Relaxed surfaces of YIr2O6 (P-31m)

Miller indices refer to the conventional cell with roughly a = 5.3 Å, c = 4.8 Å. A slab's termination, or an adsorbate's site, needn't be the most stable one. Unless it was free, the lattice is the bulk crystal's, which may come from another functional.

A (4-2-21) slab (20 Ir, 60 O and 10 Y atoms, net moment 2 μB), relaxed in r2SCAN with the first 36 atoms held:
90
Lattice="9.0155 0 0 -4.5077 9.9061 0 0 0 28.7678" pbc="T T F"
Y 4.508 6.662 11.967
O 0 8.14 12.329
O -2.893 8.191 12.517
O 2.893 8.191 12.517
Ir -1.503 4.357 12.595
Ir 1.503 4.357 12.595
O 2.893 0.522 12.672
O 6.123 0.522 12.672
O 0 0.573 12.86
Y 4.508 2.051 13.222
O 0 3.529 13.584
O 2.893 3.58 13.772
O 6.123 3.58 13.772
O -1.615 5.817 13.928
O 1.615 5.817 13.928
Ir -3.005 9.652 13.85
Ir 3.005 9.652 13.85
O 4.508 5.868 14.116
Y 0 7.346 14.478
O 4.508 8.824 14.84
O -1.615 8.875 15.028
O 1.615 8.875 15.028
Ir 3.005 5.041 15.106
Ir 6.01 5.041 15.106
O 1.615 1.206 15.183
O 7.4 1.206 15.183
O 4.508 1.257 15.371
Y 0 2.735 15.733
O 4.508 4.213 16.096
O -1.615 4.264 16.284
O 1.615 4.264 16.284
Ir 3.005 0.429 16.361
Ir 6.01 0.429 16.361
O -2.893 6.501 16.439
O 2.893 6.501 16.439
O 0 6.552 16.627
O 4.508 8.949 7.665
O -1.666 9.194 7.722
O 1.666 9.194 7.722
Y 4.508 0.656 8.351
O 3.052 2.272 8.847
O 5.964 2.272 8.847
Ir -3.006 8.469 8.758
Ir 3.006 8.469 8.758
O -1.689 4.662 9.052
O 1.689 4.662 9.052
O 4.508 4.602 9.182
Y 0 6.002 9.638
O 4.508 7.583 9.761
Ir 2.986 3.724 9.981
Ir 6.029 3.724 9.981
O -1.623 7.576 9.953
O 1.623 7.576 9.953
O -2.913 9.772 10.186
O 2.913 9.772 10.186
O 0 9.793 10.387
Y 0 1.394 10.895
O 4.508 2.911 11.077
O 1.603 2.914 11.184
O 7.413 2.914 11.184
Ir -1.506 8.97 11.35
Ir 1.506 8.97 11.35
O 2.907 5.135 11.434
O 6.108 5.135 11.434
O 0 5.224 11.624
Y 4.508 8.023 16.972
O 0 9.475 17.371
O -2.886 9.587 17.55
O 2.886 9.587 17.55
Ir -1.49 5.684 17.663
Ir 1.49 5.684 17.663
O 2.905 1.829 17.782
O 6.111 1.829 17.782
O 0 1.864 17.94
Y 4.508 3.361 18.041
O 0 4.904 18.587
O 2.726 4.597 18.875
O 6.29 4.597 18.875
Ir 1.524 1.01 18.97
Ir 7.492 1.01 18.97
O -1.556 7.243 19.002
O 1.556 7.243 19.002
Ir 3.233 6.401 19.435
Ir 5.783 6.401 19.435
Y 0 8.9 19.405
O 4.508 7.942 19.462
O 0 0.749 20.035
O 2.825 0.288 20.068
O 6.19 0.288 20.068
O 4.508 5.768 20.661

A (4-2-21) slab (20 Ir, 60 O and 10 Y atoms, net moment 6 μB), relaxed in r2SCAN:
90
Lattice="9.0155 0 0 -4.5077 9.9061 0 0 0 28.011" pbc="T T F"
O 2.074 1.768 7.798
O 4.653 2.708 7.921
O -1.57 3.597 7.959
O 4.231 5.619 8.703
O -2.224 6.564 8.741
Ir 4.923 7.285 8.686
O 1.401 6.191 8.817
Ir 6.139 2.731 8.923
Ir 3.108 2.229 9.109
O 3.303 8.312 9.067
O -2.98 8.864 9.097
Y -0.525 5.139 9.16
O 0.078 8.622 9.29
Y -0.011 0.272 9.949
Ir 1.581 7.588 10.003
O 4.714 1.678 10.062
O 7.375 1.728 10.089
Ir -1.5 7.851 10.067
O 1.739 1.571 10.423
O 6.49 4.016 10.386
O 3.082 3.683 10.467
O 0.222 3.744 10.67
O -0.014 6.742 10.949
Y 4.546 5.336 10.971
O 2.922 6.813 11.327
O -2.79 6.921 11.383
O 1.728 9.016 11.417
Ir 1.694 3.002 11.743
Ir 7.632 3.014 11.663
O -1.414 9.02 11.689
O 4.55 9.113 11.803
Y 4.708 0.636 12.094
O 0.079 2.128 12.632
O 3.079 2.017 12.748
Ir 3.021 8.257 12.713
O 6.155 2.289 12.766
O 1.64 4.645 12.84
Ir -2.955 8.285 12.752
O -1.494 4.447 13.006
O 4.606 4.433 12.996
Y -0.004 6.094 13.232
O 4.52 7.434 13.696
Ir 2.976 3.631 13.882
O -1.583 7.519 13.939
O 1.608 7.56 13.932
Ir 6.04 3.715 14.129
O -2.925 9.733 14.072
O 2.9 9.692 14.079
O -0.013 9.818 14.315
Y 0.004 1.252 14.78
O 1.494 2.899 15.005
O 4.41 2.913 15.015
O 7.375 2.701 15.171
O 2.86 5.057 15.245
O 5.937 5.329 15.263
Ir -1.553 8.968 15.259
Ir 1.487 8.995 15.298
O -0.079 5.219 15.379
Y 4.308 6.71 15.917
O -0.042 8.14 16.208
Ir -1.694 4.344 16.268
Ir 1.383 4.332 16.348
O -3.094 8.233 16.322
O 2.79 0.425 16.628
O 2.78 8.236 16.594
O 6.094 0.533 16.684
Y 4.47 2.01 17.04
O 0.014 0.604 17.063
O -0.222 3.602 17.341
O 5.934 3.663 17.544
O 2.526 3.33 17.625
O -1.739 5.776 17.588
O 1.641 5.618 17.922
O 4.302 5.668 17.949
Ir -3.008 9.401 17.944
Ir 2.927 9.664 18.008
Y 0.011 7.074 18.062
O 4.43 8.631 18.721
Y 0.525 2.207 18.851
Ir 5.908 5.117 18.902
O -1.528 8.388 18.915
O 1.205 8.94 18.944
Ir 2.877 4.616 19.088
O 7.614 1.155 19.194
Ir 4.093 0.061 19.326
O 2.224 0.782 19.27
O 4.785 1.727 19.308
O 1.57 3.749 20.052
O 4.363 4.638 20.09
O -2.074 5.578 20.213

A (20-21) slab (12 Ir, 36 O and 6 Y atoms, net moment 1.4 μB), relaxed in r2SCAN with the first 23 atoms held:
54
Lattice="5.2051 0 0 2.6025 10.5677 0 0 0 28.109" pbc="T T F"
O 1.865 7.441 11.727
Ir 5.205 0.879 11.955
O 1.67 1.885 12.305
O 6.138 4.837 12.285
Y 5.205 8.645 12.295
Ir 2.603 5.843 12.634
O 3.34 9.849 12.862
O 4.273 6.752 13.188
O 3.535 4.292 13.44
O 4.467 1.196 13.766
Ir 5.205 5.202 13.994
Y 2.603 2.4 14.333
O 1.67 6.207 14.343
O 6.138 9.16 14.323
Ir 2.603 10.165 14.673
O 5.943 3.603 14.901
O 1.67 0.507 15.226
O 3.535 8.615 15.479
O 4.467 5.518 15.804
Ir 5.205 9.524 16.032
O 3.535 2.914 16.362
Y 2.603 6.722 16.372
O 6.875 10.53 16.382
O 4.297 9.18 7.648
O 3.428 6.57 8.253
Ir 4.974 7.707 8.537
Y 7.739 10.333 8.589
O 3.454 1.035 8.854
O 6.761 8.51 9.023
O 5.993 6.128 9.26
O 1.749 3.011 9.787
Ir 2.478 6.963 9.887
O 1.018 0.402 10.294
O 4.202 7.937 10.273
Y 5.274 4.319 10.399
Ir 2.614 1.543 10.508
O 3.298 5.399 10.831
O 4.263 2.411 11.091
O 6.113 10.53 11.383
Ir 5.248 3.937 16.749
O 6.01 8.005 16.965
O 1.733 4.769 17.316
O 0.926 2.374 17.617
O 4.326 9.787 17.851
Ir 2.718 3.205 18.075
Y 5.118 0.524 18.27
O 4.249 4.304 18.32
O 3.673 7.074 18.4
Ir 5.217 8.27 18.809
O 3.273 1.718 18.961
O 6.213 6.714 19.493
Ir 2.391 7.984 19.649
O 6.567 9.614 19.631
O 4.014 8.608 20.328
